Relaxed surfaces of MgSnGa2Na4O8 (P2/m)

Miller indices refer to the conventional cell with roughly a = 5.3 Å, b = 6.1 Å, c = 5.6 Å, beta = 108.3°. A slab's termination, or an adsorbate's site, needn't be the most stable one. Unless it was free, the lattice is the bulk crystal's, which may come from another functional.

A (10-1) slab (6 Ga, 3 Mg, 12 Na, 24 O and 3 Sn atoms), relaxed in r2SCAN+rVV10 with the first 16 atoms held:
48
Lattice="6.0794 0 0 0 6.3802 0 0 0 26.0843" pbc="T T F"
O 1.54 4.906 11.8
O 4.539 4.906 11.8
Na 0 0.302 11.974
Na 3.04 0.302 11.974
Mg 0 3.492 11.974
Sn 3.04 3.492 11.974
O 1.54 2.078 12.147
O 4.539 2.078 12.147
O 0 3.401 14.073
O 3.04 3.419 14.054
Ga 1.452 2.048 14.169
Ga 4.627 2.048 14.169
Na 1.466 5.239 14.169
Na 4.614 5.239 14.169
O 0 0.696 14.265
O 3.04 0.678 14.284
O 1.539 1.395 7.419
O 4.541 1.395 7.419
Na 0 3.216 7.422
Na 3.04 3.222 7.438
Mg 0 0.077 7.679
Sn 3.04 0.085 7.666
O 1.55 5.022 7.725
O 4.529 5.022 7.725
O 0 6.29 9.713
O 3.04 6.307 9.71
Na 1.463 1.78 9.774
Na 4.616 1.78 9.774
O 0 3.596 9.842
Ga 1.456 4.936 9.776
Ga 4.624 4.936 9.776
O 3.04 3.579 9.881
O 1.533 2.013 16.206
O 4.547 2.013 16.206
Mg 0 0.61 16.372
Sn 3.04 0.624 16.373
Na 0 3.743 16.358
Na 3.04 3.768 16.374
O 1.537 5.562 16.48
O 4.542 5.562 16.48
O 3.04 0.522 18.447
Ga 1.476 5.42 18.427
Ga 4.603 5.42 18.427
O 0 0.383 18.538
O 0 4.157 18.661
O 3.04 4.293 18.739
Na 1.493 2.311 18.797
Na 4.586 2.311 18.797

A (121) slab (10 Ga, 5 Mg, 20 Na, 40 O and 5 Sn atoms), relaxed in r2SCAN+rVV10:
80
Lattice="8.8017 0 0 -0.4382 8.8019 0 0 0 23.9378" pbc="T T F"
Na 6.436 0.141 7.418
O 4.056 0.198 7.407
Na 8.606 2.244 7.367
Na 1.927 4.413 7.369
O 8.262 4.659 7.367
Na 3.992 6.715 7.361
O 6.273 2.519 7.453
O 1.619 6.851 7.47
Mg 4.238 2.205 7.62
Sn 8.415 6.668 7.648
O -0.298 8.711 7.575
O 2.113 2.096 7.74
O 4.315 4.374 7.672
Ga 6.333 4.372 7.713
O 6.347 6.496 7.695
Ga 2.213 0.084 7.753
O 2.075 0.163 9.68
Na 6.507 2.124 9.734
Ga 2.082 2.166 9.709
O 4.105 2.337 9.692
Sn 4.165 4.401 9.75
O 6.268 4.559 9.679
O 8.288 6.7 9.674
Mg 8.797 0.008 9.763
Na -0.185 4.373 9.761
O 4.272 6.459 9.844
Na 1.901 6.619 9.82
Ga 6.263 6.663 9.826
Na 3.981 8.784 9.756
O 0.076 2.085 9.89
O 2.107 4.242 9.888
O 6.287 8.623 9.906
O 2.067 2.273 11.824
O 4.094 4.415 11.826
O 6.262 6.681 11.809
O 8.717 0.036 11.871
Na 1.874 8.667 11.939
Ga 6.272 8.66 11.916
Sn 0 2.099 11.969
Na 4.401 2.099 11.969
Ga 2.091 4.341 12.022
Na 6.49 4.334 11.999
Na -0.219 6.5 11.969
Mg 4.182 6.5 11.969
O 6.735 1.926 12.113
O 0.085 4.163 12.067
O 2.101 6.32 12.129
O 4.269 8.585 12.112
O -0.076 2.114 14.047
O 2.077 4.378 14.032
O 6.257 8.759 14.05
Ga 2.101 6.338 14.112
Na 6.463 6.382 14.118
O 4.091 6.542 14.094
O 4.697 1.862 14.246
Ga 6.72 2.033 14.229
Na 2.295 2.075 14.204
Mg 0.004 4.191 14.175
Na 4.382 4.216 14.182
Na -0.253 8.628 14.177
Sn 4.199 8.6 14.188
O 6.727 4.036 14.258
O 0.075 6.301 14.263
O 2.095 8.442 14.259
O 6.688 2.103 16.198
Ga 6.588 4.114 16.185
O 2.017 6.505 16.243
Ga 2.03 8.629 16.225
Mg 4.564 1.994 16.318
Sn -0.051 6.333 16.29
O 4.049 8.627 16.265
O -0.141 4.29 16.362
O 2.529 1.68 16.485
O 4.746 4.001 16.531
Na 2.365 4.057 16.52
O 6.745 6.15 16.468
Na 0.196 1.955 16.571
Na 4.372 6.286 16.577
O 0.102 8.342 16.571
Na 6.437 8.587 16.568
